Relaxed structures from a DFT study of interstitial H in amorphous InGaZnO4 of low density (4.75 g/cm³)

They can include metastable forms and reference structures, such as a clean host or a free molecule. Learned potentials proposed many of the starting structures, and made any amorphous part.

A periodic cell (Ga24HIn24O96Zn24, charge +1), relaxed in HSE06:
169
Lattice="13.9184 0 0 0 13.9184 0 0 0 13.9184" pbc="T T T"
O 6.361 2.169 0.07
O 1.466 6.206 0.273
In 0.111 4.446 0.432
Ga 10.356 10.745 0.423
O 12.23 11.513 0.458
O 9.797 12.559 0.515
O 5.87 11.83 0.574
O 0.603 0.269 0.669
O 13.275 8.658 0.691
In 0.333 10.486 0.784
In 6.05 0.126 0.944
O 11.5 0.74 0.979
O 8.974 2.776 0.96
O 6.578 5.165 1.116
O 10.409 7.087 1.302
In 7.079 10.409 1.32
O 12.87 2.962 1.488
Zn 7.219 3.375 1.535
Ga 13.237 1.159 1.606
In 10.813 2.762 1.71
O 4.619 7.778 1.697
In 0.599 7.339 1.827
O 7.408 8.479 1.839
O 2.439 12.374 1.922
O 13.398 5.614 2.001
Zn 9.772 13.838 1.97
O 1.912 9.06 2.142
O 10.352 10.08 2.179
O 7.776 0.31 2.279
Zn 11.693 6.152 2.387
Zn 12.011 11.436 2.432
In 6.358 6.716 2.451
In 9.297 8.107 2.695
O 13.869 11.092 2.735
Ga 3.593 8.748 2.838
O 5.294 13.28 2.918
O 7.844 11.453 2.99
Ga 3.867 12.166 3.033
O 10.716 12.553 3.244
O 13.457 0.567 3.31
O 10.8 4.387 3.28
O 4.542 10.4 3.321
O 10.336 1.423 3.415
O 7.268 3.205 3.448
O 8.304 6.317 3.453
In 0.853 12.877 3.507
Ga 7.018 13 3.507
Zn 0.781 9.611 3.744
Ga 9.527 11.061 3.729
H 11.526 4.066 3.828
O 13.854 7.92 3.769
In 8.4 1.665 4.106
O 5.534 5.698 4.063
O 10.946 6.966 4.065
O 9.097 9.294 4.345
Ga 9.721 5.627 4.352
O 3.55 8.044 4.531
O 2.733 12.635 4.493
In 11.785 13.863 4.525
Zn 12.282 8.11 4.775
In 6.974 4.495 5.007
Ga 5.298 9.959 5.01
O 7.517 13.911 4.981
O 13.367 12.558 5.066
O 6.33 8.429 5.254
O 1.332 10.215 5.488
O 9.899 11.492 5.485
O 6.828 10.899 5.623
In 5.048 6.79 5.737
Ga 7.911 9.304 5.725
O 9.056 4.76 5.764
Ga 2.641 11.523 5.917
O 12.127 9.537 5.958
O 7.605 2.47 6.09
O 10.803 0.412 6.244
O 4.003 10.328 6.213
Zn 13.433 11.018 6.186
In 2.568 8.642 6.306
Ga 10.592 10.209 6.622
O 6.344 5.463 6.74
In 6.802 0.684 6.857
Zn 9.702 12.854 6.855
O 5.321 13.016 6.987
O 9.085 9.215 7.128
O 3.794 7.29 7.242
Ga 6.696 11.797 7.236
In 8.821 3.539 7.405
O 2.301 12.109 7.594
O 7.989 13.056 7.635
Zn 11.297 1.115 7.906
O 13.645 11.189 8.059
O 10.586 11.403 8.101
Zn 3.808 13.136 8.062
O 1.951 9.062 8.236
O 10.231 2.56 8.406
O 6.952 10.53 8.534
Zn 6.411 5.459 8.645
Ga 1.388 10.76 8.619
O 6.053 1.293 8.66
Zn 8.914 10.335 8.784
Zn 3.606 8.222 8.999
Zn 12.31 12.152 9.033
O 7.726 3.815 9.128
O 12.285 0.228 9.221
O 5.085 4.198 9.391
Ga 6.232 2.822 9.629
O 3.601 13.889 9.773
O 4.304 9.809 9.97
Zn 5.631 0.054 10.107
O 7.204 6.591 10.076
Ga 5.956 10.521 10.07
O 4.443 6.945 10.198
O 0.581 2.102 10.292
Zn 9.851 2.924 10.278
Zn 2.376 1.333 10.38
O 1.753 11.044 10.397
Ga 12.771 1.415 10.53
O 9.542 9.917 10.521
O 9.961 4.959 10.57
O 6.09 12.226 10.744
O 12.549 11.222 10.758
O 11.778 2.907 10.864
In 3.934 4.994 10.855
O 1.974 5.607 10.967
Ga 5.914 7.562 11.042
Zn 2.71 12.61 10.957
Ga 8.414 5.709 11.114
O 5.927 1.792 11.234
O 3.11 2.909 11.232
O 6.678 9.241 11.264
Ga 10.904 10.844 11.302
In 1.104 3.776 11.405
Zn 3.214 10.012 11.6
Zn 0.252 10.617 11.567
In 11.707 4.852 11.671
O 8.925 2.08 11.814
O 13.904 8.645 11.883
O 10.283 12.479 11.867
O 1.98 0.192 12.086
In 8.59 9.028 12.102
O 12.921 0.549 12.187
O 7.574 4.565 12.306
O 13.62 5.039 12.33
In 1.323 7.079 12.291
O 3.723 11.769 12.426
Ga 7.336 1.546 12.46
O 11.598 6.923 12.475
O 8.793 7.035 12.486
O 2.904 8.424 12.614
Zn 5.599 12.177 12.614
In 4.409 2.316 12.832
O 4.646 4.402 12.769
O 5.729 7.009 12.81
Ga 0.61 1.074 12.938
O 10.945 9.655 12.858
Zn 8.63 12.535 12.874
Ga 12.428 8.446 12.958
O 7.141 13.686 12.955
Zn 9.095 3.534 13.116
O 1.133 11.416 13.171
O 1.029 2.838 13.308
Ga 6.18 5.271 13.28
In 11.618 13.281 13.308
O 10.624 4.644 13.522
Ga 10.19 6.45 13.56
O 8.498 10.44 13.626
Zn 4.187 7.732 13.775
In 2.568 12.938 13.837
O 4.177 0.516 13.907

A periodic cell (Ga24HIn24O96Zn24, charge +1), relaxed in r2SCAN:
169
Lattice="13.9184 0 0 0 13.9184 0 0 0 13.9184" pbc="T T T"
O 4.171 0.521 0.014
O 6.363 2.183 0.085
O 1.503 6.22 0.262
In 0.137 4.438 0.424
Ga 10.326 10.735 0.417
O 12.227 11.489 0.424
O 9.772 12.557 0.498
O 5.837 11.836 0.592
O 0.628 0.246 0.674
O 13.251 8.67 0.708
In 0.377 10.471 0.788
In 6.051 0.137 0.968
O 9.015 2.636 0.997
O 11.48 0.716 1.054
O 6.651 5.186 1.104
O 10.403 7.098 1.271
In 7.05 10.39 1.322
O 12.898 2.94 1.414
Zn 7.291 3.392 1.5
Ga 13.244 1.152 1.585
O 4.63 7.822 1.652
In 0.584 7.339 1.827
In 10.841 2.812 1.893
O 7.455 8.475 1.871
O 2.445 12.344 1.928
Zn 9.745 13.871 1.931
O 13.39 5.627 1.953
O 1.909 9.101 2.106
O 10.362 10.063 2.172
O 7.779 0.305 2.309
Zn 11.623 5.972 2.324
In 6.363 6.747 2.434
Zn 12.012 11.377 2.389
O 13.864 11.094 2.746
In 9.346 8.066 2.755
Ga 3.598 8.789 2.794
O 7.855 11.44 2.982
Ga 3.884 12.179 3.036
O 5.309 13.3 2.954
O 10.709 4.439 3.129
O 10.713 12.538 3.156
O 13.479 0.575 3.298
O 4.577 10.42 3.289
O 7.209 3.248 3.415
In 0.865 12.879 3.501
Ga 7.028 12.965 3.543
O 10.329 1.368 3.576
O 8.245 6.288 3.59
Zn 0.804 9.628 3.747
Ga 9.547 11.071 3.706
O 0.024 7.914 3.81
O 5.468 5.738 4.025
O 10.918 6.999 4.007
In 8.308 1.687 4.055
Ga 9.812 5.513 4.277
O 9.136 9.333 4.376
In 11.784 13.816 4.428
O 3.598 8.136 4.516
O 2.749 12.661 4.498
Zn 12.292 8.084 4.69
In 7.082 4.689 4.886
Ga 5.277 9.936 4.994
O 7.581 13.864 5.011
O 13.346 12.585 5.093
O 6.339 8.424 5.25
O 10.022 11.574 5.45
O 1.343 10.265 5.484
O 6.823 10.913 5.596
In 5.037 6.788 5.737
Ga 7.904 9.308 5.714
O 9.106 4.781 5.775
O 12.149 9.522 5.892
Ga 2.668 11.561 5.935
H 10.238 1.154 6.026
O 7.661 2.431 6.077
O 4.024 10.355 6.236
Zn 13.434 11.006 6.159
O 10.82 0.441 6.329
In 2.557 8.664 6.295
Ga 10.622 10.202 6.568
O 6.396 5.483 6.729
In 6.809 0.693 6.866
Zn 9.631 12.752 6.91
O 5.308 13.027 6.964
O 9.093 9.27 7.112
O 3.784 7.302 7.24
Ga 6.653 11.779 7.227
In 8.716 3.635 7.414
O 2.306 12.137 7.617
O 7.96 13.033 7.683
O 13.647 11.157 8.035
O 10.613 11.402 8.079
Zn 3.838 13.129 8.095
Zn 11.226 1.096 8.188
O 1.956 9.073 8.241
O 10.022 2.436 8.387
O 6.932 10.502 8.513
Zn 6.369 5.505 8.636
Ga 1.396 10.772 8.621
O 6.06 1.302 8.678
Zn 8.899 10.325 8.774
Zn 3.608 8.254 8.995
Zn 12.322 12.085 9.033
O 7.715 3.85 9.201
O 12.338 0.156 9.274
O 5.068 4.218 9.365
Ga 6.209 2.84 9.65
O 3.632 13.89 9.795
O 4.285 9.86 9.946
Zn 5.661 0.055 10.126
O 7.203 6.581 10.073
Ga 5.958 10.53 10.071
O 4.463 6.972 10.16
O 0.597 2.082 10.297
Zn 9.778 2.92 10.272
Zn 2.397 1.327 10.382
O 1.738 11.058 10.404
O 9.959 4.938 10.519
O 9.53 9.936 10.504
Ga 12.798 1.401 10.571
O 11.747 2.879 10.77
O 12.552 11.202 10.763
O 6.136 12.233 10.75
In 3.948 5.025 10.863
O 1.98 5.631 10.941
Ga 5.929 7.567 11.04
Zn 2.717 12.61 10.953
Ga 8.401 5.651 11.097
O 5.917 1.799 11.248
O 3.134 2.92 11.197
O 6.677 9.25 11.263
Ga 10.895 10.853 11.304
In 1.13 3.783 11.385
Zn 3.216 10.023 11.591
Zn 0.251 10.613 11.588
In 11.697 4.83 11.65
O 8.941 2.039 11.824
O 10.278 12.5 11.843
O 13.877 8.66 11.895
O 2.001 0.197 12.08
In 8.605 9.009 12.101
O 12.928 0.577 12.236
O 7.59 4.501 12.312
O 13.621 5.026 12.306
In 1.297 7.084 12.28
O 3.749 11.771 12.412
Ga 7.331 1.557 12.473
O 11.582 6.915 12.456
O 8.761 6.998 12.462
O 2.897 8.432 12.579
Zn 5.623 12.181 12.62
In 4.389 2.324 12.846
O 4.648 4.414 12.784
O 5.721 6.997 12.8
O 10.899 9.637 12.846
Zn 8.617 12.536 12.844
Ga 0.646 1.085 12.956
Ga 12.4 8.437 12.979
O 7.128 13.688 12.967
Zn 9.139 3.451 13.171
O 1.155 11.418 13.16
O 1.112 2.842 13.301
Ga 6.208 5.263 13.275
In 11.602 13.29 13.334
O 10.609 4.63 13.494
Ga 10.165 6.434 13.548
O 8.466 10.447 13.614
Zn 4.162 7.723 13.744
In 2.585 12.932 13.84

A periodic cell (Ga24HIn24O96Zn24, charge +1), relaxed in HSE06:
169
Lattice="13.9184 0 0 0 13.9184 0 0 0 13.9184" pbc="T T T"
O 6.373 2.187 0.057
O 1.512 6.236 0.262
In 0.146 4.454 0.42
Ga 10.343 10.748 0.428
O 12.221 11.524 0.473
O 5.901 11.834 0.544
O 9.772 12.562 0.506
O 0.621 0.29 0.683
O 13.276 8.708 0.707
In 0.359 10.524 0.822
In 6.047 0.142 0.9
O 11.478 0.74 1.029
O 9.002 2.731 1.056
O 6.59 5.165 1.121
O 10.408 7.088 1.316
In 7.092 10.404 1.307
O 12.886 2.967 1.424
Ga 13.23 1.18 1.588
Zn 7.26 3.393 1.599
O 4.616 7.885 1.63
In 0.589 7.359 1.805
O 7.464 8.482 1.844
In 10.841 2.839 1.907
O 13.396 5.656 1.921
O 2.392 12.353 1.904
Zn 9.745 13.877 1.933
O 1.89 9.124 2.105
O 10.331 10.087 2.189
O 7.753 0.322 2.275
Zn 11.643 5.97 2.375
In 6.327 6.793 2.361
Zn 11.973 11.409 2.435
In 9.342 8.067 2.758
Ga 3.571 8.806 2.797
O 13.834 11.118 2.779
O 5.24 13.298 2.842
O 7.808 11.455 2.994
Ga 3.822 12.187 3.013
O 10.752 4.428 3.195
O 10.665 12.553 3.215
O 13.44 0.591 3.301
O 4.526 10.438 3.317
O 10.32 1.365 3.519
In 0.808 12.903 3.534
Ga 6.945 12.994 3.462
O 7.205 3.239 3.563
O 8.254 6.276 3.562
Zn 0.779 9.623 3.74
Ga 9.495 11.07 3.73
O 0.025 7.897 3.795
O 5.439 5.821 3.954
O 10.907 7.003 4.046
In 8.334 1.652 4.089
Ga 9.822 5.513 4.296
O 9.062 9.316 4.356
In 11.733 13.876 4.445
O 3.499 8.113 4.497
O 2.697 12.669 4.483
Zn 12.324 8.041 4.724
In 7.076 4.865 4.825
O 7.34 13.914 4.941
Ga 5.265 9.96 5.004
O 13.275 12.631 5.112
O 6.276 8.416 5.255
O 1.3 10.278 5.479
O 9.989 11.495 5.477
O 6.815 10.866 5.633
In 4.932 6.8 5.691
Ga 7.867 9.258 5.722
O 9.043 4.832 5.788
O 12.151 9.492 5.909
Ga 2.629 11.56 5.916
H 9.944 1.051 6.19
O 8.376 1.982 6.226
O 3.974 10.348 6.208
Zn 13.39 11.026 6.163
O 10.714 0.447 6.349
In 2.504 8.676 6.287
Ga 10.603 10.12 6.573
O 6.292 5.5 6.656
In 6.927 0.601 6.896
Zn 9.728 12.674 6.978
O 9.081 9.176 7.102
O 5.36 12.976 7.057
O 3.696 7.285 7.206
Ga 6.675 11.714 7.267
In 8.948 3.585 7.386
O 2.293 12.146 7.593
O 8.018 12.928 7.677
O 13.652 11.206 8.029
Zn 11.335 1.178 8.08
O 10.634 11.296 8.099
Zn 3.824 13.122 8.079
O 1.934 9.088 8.23
O 10.388 2.695 8.456
O 6.951 10.429 8.538
O 6.097 1.29 8.619
Zn 6.44 5.46 8.57
Ga 1.387 10.786 8.613
Zn 8.915 10.222 8.785
O 7.738 3.814 9.024
Zn 3.589 8.224 8.976
Zn 12.332 12.098 9.059
O 12.313 0.188 9.274
O 5.115 4.206 9.349
Ga 6.258 2.829 9.577
O 3.627 13.897 9.781
O 4.285 9.827 9.934
Zn 5.655 0.056 10.09
O 7.219 6.547 10.07
Ga 5.951 10.494 10.071
O 4.463 6.948 10.151
O 0.589 2.098 10.277
Zn 9.899 2.954 10.33
Zn 2.383 1.331 10.367
O 1.738 11.069 10.393
O 9.54 9.91 10.535
Ga 12.798 1.407 10.585
O 9.985 4.972 10.566
O 6.104 12.212 10.717
In 3.953 4.994 10.813
O 12.552 11.18 10.764
O 11.816 2.903 10.931
O 1.994 5.608 10.93
Ga 5.931 7.525 11.027
Zn 2.716 12.62 10.954
Ga 8.432 5.691 11.136
O 5.956 1.808 11.191
O 3.127 2.915 11.189
O 6.668 9.214 11.265
Ga 10.903 10.839 11.322
In 1.117 3.785 11.373
Zn 3.208 10.018 11.569
Zn 0.261 10.601 11.586
In 11.722 4.877 11.7
O 8.958 2.084 11.833
O 13.895 8.639 11.888
O 10.301 12.489 11.864
O 1.984 0.2 12.078
In 8.582 9.019 12.11
O 12.942 0.539 12.225
O 7.612 4.533 12.33
O 13.655 5.072 12.31
In 1.31 7.063 12.266
Ga 7.344 1.575 12.441
O 3.729 11.766 12.415
O 11.596 6.939 12.495
O 8.785 7.03 12.491
O 2.896 8.416 12.545
Zn 5.608 12.17 12.589
O 4.662 4.394 12.732
In 4.415 2.319 12.797
O 5.727 6.976 12.797
Zn 8.631 12.549 12.849
O 10.94 9.66 12.872
O 7.142 13.706 12.917
Ga 0.636 1.091 12.956
Ga 12.431 8.458 12.984
Zn 9.135 3.483 13.206
O 1.128 11.428 13.175
O 1.069 2.857 13.279
Ga 6.198 5.239 13.274
In 11.608 13.296 13.343
O 10.615 4.662 13.515
Ga 10.183 6.462 13.581
O 8.493 10.444 13.611
Zn 4.164 7.73 13.717
In 2.57 12.938 13.825
O 4.178 0.522 13.868

A periodic cell (Ga24HIn24O96Zn24, charge +1), relaxed in r2SCAN:
169
Lattice="13.9184 0 0 0 13.9184 0 0 0 13.9184" pbc="T T T"
O 4.059 0.612 0.083
O 6.312 2.215 0.104
O 11.968 11.556 0.204
O 1.421 6.271 0.281
Ga 10.192 10.919 0.331
In 0.122 4.434 0.416
O 9.607 12.781 0.544
O 0.723 0.304 0.644
O 5.802 11.805 0.583
O 13.32 8.917 0.711
In 1.362 10.21 0.75
O 11.562 0.781 0.93
In 5.904 0.115 0.987
O 9.076 2.457 0.957
O 6.701 5.076 1.173
O 10.417 7.093 1.329
In 7.058 10.405 1.333
Zn 9.329 0.485 1.527
O 12.996 2.926 1.506
Ga 13.287 1.108 1.592
Zn 7.311 3.245 1.571
O 2.689 11.818 1.55
O 4.616 7.579 1.725
In 0.412 7.337 1.823
Zn 12.385 10.475 1.777
In 10.928 2.806 1.877
O 13.31 5.594 1.938
O 7.404 8.478 1.9
O 10.368 10.008 1.998
H 11.036 12.722 2.069
O 1.991 8.842 2.242
O 7.517 0.426 2.321
Zn 11.57 5.931 2.414
In 6.399 6.644 2.492
O 0.168 10.948 2.541
In 9.302 8.049 2.753
Ga 3.672 8.521 2.934
O 7.966 11.53 2.905
Ga 3.881 11.928 2.897
O 11.131 12.323 2.949
O 5.244 13.115 2.992
O 10.633 4.378 3.14
O 13.402 0.487 3.299
O 10.259 1.209 3.317
O 4.603 10.205 3.277
O 7.445 3.217 3.48
Ga 9.698 11.094 3.515
Ga 7.016 12.984 3.536
O 8.232 6.321 3.611
In 0.614 12.71 3.552
O 13.683 7.981 3.718
Zn 0.768 9.563 3.794
O 5.498 5.663 4.122
O 10.856 6.928 4.066
In 8.491 1.664 4.291
Ga 9.729 5.454 4.298
O 9.215 9.408 4.309
O 2.605 12.425 4.26
In 11.651 13.734 4.465
O 3.555 7.925 4.649
Zn 12.118 8.11 4.764
In 7.029 4.533 5.007
Ga 5.319 9.941 4.993
O 7.574 13.848 5.034
O 6.384 8.438 5.241
O 10.128 11.748 5.233
O 13.261 12.503 5.168
O 1.316 10.145 5.533
O 6.816 10.965 5.527
Ga 7.944 9.385 5.618
O 9.079 4.7 5.805
In 5.114 6.786 5.821
Ga 2.611 11.512 5.845
O 12.085 9.539 5.947
O 10.626 0.562 6.121
O 7.567 2.443 6.155
O 4.015 10.361 6.175
Zn 13.428 10.937 6.232
In 2.625 8.639 6.405
Ga 10.601 10.411 6.487
Zn 9.558 12.959 6.701
O 6.418 5.463 6.798
In 6.765 0.657 6.9
O 5.257 13.02 6.946
O 9.072 9.491 7.038
Ga 6.59 11.753 7.203
O 3.945 7.38 7.386
In 8.794 3.539 7.469
O 2.27 12.099 7.533
O 7.929 12.961 7.657
Zn 11.211 1.058 7.837
O 10.579 11.595 7.969
O 13.615 11.152 8.094
Zn 3.766 13.124 8.052
O 1.967 9.072 8.312
O 10.126 2.444 8.48
O 6.85 10.492 8.504
Ga 1.368 10.772 8.644
O 6.024 1.302 8.701
Zn 6.446 5.474 8.687
Zn 8.873 10.571 8.7
Zn 12.282 12.211 8.975
O 12.285 0.276 9.147
Zn 3.628 8.285 9.111
O 7.694 3.828 9.207
O 5.059 4.275 9.422
O 3.578 0.008 9.735
Ga 6.168 2.852 9.659
Zn 5.596 0.057 10.141
O 4.251 9.893 10.064
Ga 5.947 10.531 10.101
O 0.573 2.173 10.197
O 7.141 6.571 10.167
Zn 2.369 1.401 10.325
Zn 9.815 2.891 10.331
O 9.468 10.064 10.425
O 1.687 11.086 10.425
Ga 12.77 1.466 10.46
O 4.337 7.088 10.456
O 9.925 4.946 10.584
O 12.487 11.338 10.735
O 6.131 12.245 10.755
O 11.752 2.923 10.886
In 3.921 5.061 10.918
Zn 2.661 12.659 10.907
O 1.952 5.709 10.989
O 3.093 2.985 11.191
Ga 8.38 5.671 11.176
Ga 5.925 7.581 11.172
O 5.835 1.827 11.261
In 1.075 3.84 11.342
O 6.681 9.264 11.308
Ga 10.842 10.934 11.266
Zn 0.142 10.75 11.634
In 11.671 4.881 11.7
Zn 3.143 10.084 11.662
O 10.162 12.55 11.845
O 8.88 2.033 11.851
O 13.848 8.733 11.882
O 1.977 0.279 12.008
O 12.942 0.578 12.113
In 8.659 9.064 12.052
O 13.603 5.08 12.312
In 1.221 7.142 12.313
O 7.564 4.519 12.379
O 3.705 11.861 12.375
Ga 7.246 1.593 12.485
O 8.782 7.048 12.486
O 11.641 6.958 12.586
Zn 5.589 12.159 12.618
O 4.598 4.45 12.849
O 10.804 9.641 12.75
Zn 8.508 12.618 12.82
Ga 0.599 1.124 12.902
In 4.32 2.37 12.865
O 5.7 7.009 12.937
Ga 12.381 8.576 12.989
O 2.693 8.713 13.002
O 6.997 13.729 12.976
O 1.071 2.877 13.247
Zn 9.123 3.449 13.177
O 1.05 11.493 13.174
In 11.537 13.395 13.228
Ga 6.179 5.24 13.373
O 10.565 4.647 13.548
Ga 10.172 6.477 13.594
O 8.418 10.542 13.567
Zn 4.109 7.712 13.809
In 2.522 13.028 13.776

A periodic cell (Ga24HIn24O96Zn24, charge +1), relaxed in HSE06:
169
Lattice="13.9184 0 0 0 13.9184 0 0 0 13.9184" pbc="T T T"
O 4.075 0.621 0.034
O 6.33 2.217 0.062
O 1.396 6.277 0.276
O 11.976 11.58 0.286
In 0.099 4.448 0.407
Ga 10.203 10.933 0.355
O 5.835 11.808 0.557
O 9.613 12.79 0.57
O 0.721 0.324 0.658
O 13.302 8.95 0.772
In 5.904 0.117 0.934
In 1.223 10.341 0.866
O 11.567 0.793 0.967
O 9.094 2.492 0.977
O 6.673 5.091 1.149
O 10.387 7.084 1.345
In 7.072 10.411 1.325
Zn 9.329 0.515 1.524
O 12.987 2.943 1.531
Ga 13.298 1.132 1.612
Zn 7.296 3.266 1.556
O 2.634 11.891 1.585
O 4.615 7.628 1.716
In 0.422 7.345 1.812
In 10.931 2.808 1.929
O 13.286 5.627 1.9
O 7.39 8.484 1.882
Zn 12.322 10.483 1.867
O 10.335 10.028 2.033
H 10.951 12.719 2.127
O 1.97 8.895 2.211
O 7.496 0.433 2.273
Zn 11.56 5.938 2.434
In 6.38 6.65 2.465
O 0.109 10.979 2.638
In 9.272 8.041 2.753
Ga 3.648 8.556 2.916
O 7.917 11.533 2.915
Ga 3.845 11.96 2.918
O 5.208 13.141 2.938
O 11.037 12.35 3.018
O 10.637 4.384 3.174
O 13.399 0.5 3.319
O 4.561 10.239 3.307
O 10.226 1.241 3.353
O 7.384 3.229 3.475
Ga 6.971 13.008 3.485
O 8.216 6.312 3.589
Ga 9.63 11.083 3.563
In 0.605 12.742 3.63
O 13.723 7.931 3.735
Zn 0.76 9.536 3.815
O 5.483 5.68 4.087
O 10.84 6.936 4.084
In 8.421 1.671 4.252
Ga 9.716 5.469 4.305
O 9.138 9.381 4.301
O 2.588 12.448 4.298
In 11.649 13.772 4.469
O 3.488 7.92 4.612
Zn 12.163 8.046 4.794
In 7.008 4.563 4.988
Ga 5.308 9.951 5.01
O 7.481 13.882 4.98
O 13.228 12.525 5.199
O 6.334 8.427 5.258
O 10.063 11.666 5.287
O 1.296 10.152 5.54
Ga 7.913 9.334 5.649
O 6.815 10.925 5.571
O 9.038 4.74 5.808
In 5.055 6.772 5.782
O 12.086 9.508 5.946
Ga 2.598 11.496 5.861
O 7.595 2.428 6.137
O 10.692 0.505 6.166
O 3.982 10.332 6.171
Zn 13.396 10.938 6.246
In 2.59 8.624 6.383
Ga 10.581 10.33 6.497
O 6.356 5.46 6.76
Zn 9.635 12.911 6.771
In 6.755 0.661 6.868
O 9.078 9.373 7.046
O 5.276 12.999 6.967
Ga 6.644 11.773 7.216
O 3.876 7.337 7.332
In 8.818 3.523 7.429
O 2.267 12.099 7.536
O 7.949 13.018 7.616
Zn 11.277 1.112 7.845
O 10.581 11.507 7.989
Zn 3.759 13.139 8.034
O 13.624 11.158 8.101
O 1.963 9.066 8.292
O 10.196 2.516 8.442
O 6.915 10.512 8.511
Ga 1.374 10.761 8.639
O 5.997 1.295 8.657
Zn 6.454 5.457 8.658
Zn 8.918 10.442 8.724
Zn 12.294 12.198 9.003
O 7.698 3.797 9.142
Zn 3.637 8.258 9.07
O 12.293 0.274 9.174
O 5.065 4.254 9.396
Ga 6.173 2.837 9.608
O 3.564 0.002 9.728
O 4.293 9.862 10.018
Zn 5.587 0.057 10.113
O 7.187 6.562 10.132
Ga 5.972 10.521 10.08
O 0.569 2.178 10.22
Zn 2.363 1.399 10.334
Zn 9.838 2.92 10.304
O 4.403 7.037 10.364
O 1.71 11.068 10.416
Ga 12.77 1.465 10.489
O 9.515 10.032 10.469
O 9.958 4.976 10.563
O 6.113 12.237 10.731
O 12.509 11.312 10.753
O 11.757 2.927 10.89
In 3.93 5.046 10.877
Zn 2.662 12.652 10.908
O 1.97 5.688 10.996
Ga 5.955 7.566 11.12
O 5.859 1.826 11.223
O 3.097 2.975 11.203
Ga 8.423 5.701 11.17
O 6.71 9.25 11.28
Ga 10.876 10.919 11.309
In 1.086 3.836 11.357
Zn 3.185 10.064 11.622
Zn 0.181 10.714 11.631
In 11.683 4.888 11.69
O 8.893 2.051 11.832
O 13.877 8.721 11.943
O 10.21 12.534 11.898
O 1.954 0.263 12.013
In 8.663 9.072 12.075
O 12.931 0.594 12.151
O 13.601 5.057 12.301
In 1.284 7.148 12.307
Ga 7.262 1.594 12.446
O 7.616 4.546 12.371
O 3.704 11.849 12.374
O 8.826 7.071 12.476
O 11.675 6.969 12.62
Zn 5.589 12.15 12.594
In 4.36 2.383 12.835
O 4.638 4.451 12.794
O 2.802 8.597 12.835
O 10.837 9.658 12.802
Zn 8.537 12.629 12.837
Ga 0.601 1.132 12.918
O 5.753 7.008 12.888
O 7.017 13.734 12.944
Ga 12.404 8.581 13.032
Zn 9.154 3.446 13.174
O 1.065 11.489 13.186
O 1.052 2.886 13.259
Ga 6.209 5.246 13.332
In 11.563 13.396 13.281
O 10.58 4.666 13.52
Ga 10.198 6.486 13.598
O 8.438 10.543 13.578
Zn 4.175 7.712 13.782
In 2.536 13.032 13.764
